Relaxed structures from a DFT study of gaseous GeMe3(NEt2); name: (diethylamino)trimethylgermane

They can include metastable forms and fragments. An ion may have rearranged or come apart. Learned potentials proposed many of the starting structures.

The neutral form of GeMe3(NEt2) (7 C, 1 Ge, 19 H and 1 N atoms, singlet), relaxed in ωB97X-D3(BJ):
28
pbc="F F F"
Ge -0.331 -0.33 1.132
C -1.234 -2.055 1.237
H -1.333 -2.378 2.285
H -2.238 -1.985 0.793
H -0.67 -2.828 0.694
C -1.388 1.061 1.994
H -1.571 0.791 3.045
H -2.361 1.176 1.493
H -0.869 2.031 1.977
C 1.422 -0.482 1.991
H 1.94 0.488 2.004
H 2.055 -1.202 1.451
H 1.315 -0.833 3.03
C 1.104 2.262 -0.691
C -0.167 1.492 -1.066
N -0.183 0.097 -0.655
C 0.578 -0.808 -1.504
C -0.2 -1.258 -2.741
H 1.079 3.291 -1.088
H 2.004 1.769 -1.091
H 1.217 2.326 0.403
H -1.041 2.002 -0.627
H -0.316 1.544 -2.159
H 0.856 -1.702 -0.919
H 1.54 -0.354 -1.816
H -0.498 -0.396 -3.359
H 0.408 -1.929 -3.372
H -1.117 -1.789 -2.443

The cation of GeMe3(NEt2) (7 C, 1 Ge, 19 H and 1 N atoms, charge +1, doublet), relaxed in ωB97X-D3(BJ):
28
pbc="F F F"
Ge -0.28 -0.033 1.298
C -1.668 -1.379 1.313
H -1.987 -1.538 2.354
H -2.543 -1.061 0.729
H -1.301 -2.337 0.92
C -0.853 1.759 1.727
H -1.125 1.782 2.794
H -1.736 2.064 1.149
H -0.043 2.487 1.574
C 1.368 -0.574 2.147
H 2.155 0.182 2.011
H 1.724 -1.545 1.774
H 1.178 -0.678 3.226
C -1.718 0.891 -1.878
C -0.246 1.109 -1.484
N 0.193 0.036 -0.62
C 0.911 -1.063 -1.228
C 2.399 -0.711 -1.396
H -2.026 1.703 -2.551
H -2.376 0.905 -0.997
H -1.85 -0.065 -2.404
H 0.389 1.139 -2.382
H -0.142 2.06 -0.941
H 0.46 -1.273 -2.212
H 0.801 -1.954 -0.593
H 2.872 -0.515 -0.424
H 2.91 -1.563 -1.866
H 2.534 0.169 -2.042

The neutral form of GeMe2(NEt2) (6 C, 1 Ge, 16 H and 1 N atoms, doublet), relaxed in ωB97X-D3(BJ):
24
pbc="F F F"
Ge -0.658 -1.028 -0.987
C 0.787 -2.318 -1.351
H 1.055 -2.896 -0.455
H 1.678 -1.773 -1.702
H 0.469 -3.021 -2.134
C -0.981 0.056 -2.597
H -0.074 0.631 -2.843
H -1.82 0.754 -2.461
H -1.218 -0.607 -3.443
C 2.074 0.044 1.649
C 0.619 -0.4 1.498
N 0 0.131 0.29
C -0.562 1.468 0.42
C -1.947 1.512 1.07
H 2.673 -0.314 0.796
H 2.155 1.142 1.68
H 2.514 -0.354 2.578
H 0.042 -0.105 2.395
H 0.578 -1.501 1.469
H -0.613 1.929 -0.581
H 0.142 2.091 1.001
H -1.933 1.053 2.072
H -2.303 2.55 1.177
H -2.677 0.957 0.459

The cation of GeMe2(NEt2) (6 C, 1 Ge, 16 H and 1 N atoms, charge +1, singlet), relaxed in ωB97X-D3(BJ):
24
pbc="F F F"
Ge -0.259 -0.819 -1.126
C 0.439 -2.601 -1.095
H -0.144 -3.209 -0.385
H 1.489 -2.593 -0.769
H 0.364 -3.05 -2.095
C -1.281 -0.059 -2.554
H -0.65 0.647 -3.118
H -2.148 0.487 -2.156
H -1.621 -0.852 -3.234
C 2.313 0.16 1.334
C 0.858 -0.287 1.408
N 0.06 0.19 0.26
C -0.452 1.572 0.355
C -1.736 1.665 1.169
H 2.81 -0.258 0.444
H 2.4 1.256 1.291
H 2.86 -0.184 2.225
H 0.378 0.083 2.326
H 0.796 -1.385 1.451
H -0.612 1.962 -0.662
H 0.342 2.193 0.799
H -1.599 1.281 2.191
H -2.061 2.713 1.247
H -2.547 1.09 0.694

The anion of GeMe2(NEt2) (6 C, 1 Ge, 16 H and 1 N atoms, charge -1, singlet), relaxed in ωB97X-D3(BJ):
24
pbc="F F F"
Ge -0.505 -0.42 1.709
C -1.36 1.437 1.587
H -2.317 1.399 1.037
H -0.71 2.187 1.098
H -1.577 1.797 2.61
C 1.261 0.245 2.466
H 2.005 -0.571 2.486
H 1.106 0.587 3.506
H 1.689 1.09 1.894
C -2.033 -1.009 -1.413
C -0.664 -1.543 -0.953
N 0.1 -0.636 -0.13
C 0.734 0.435 -0.858
C 2.077 0.031 -1.486
H -1.93 -0.066 -1.976
H -2.665 -0.807 -0.534
H -2.556 -1.736 -2.062
H -0.083 -1.847 -1.851
H -0.838 -2.468 -0.374
H 0.082 0.853 -1.659
H 0.919 1.278 -0.171
H 1.954 -0.815 -2.183
H 2.775 -0.288 -0.695
H 2.535 0.868 -2.046
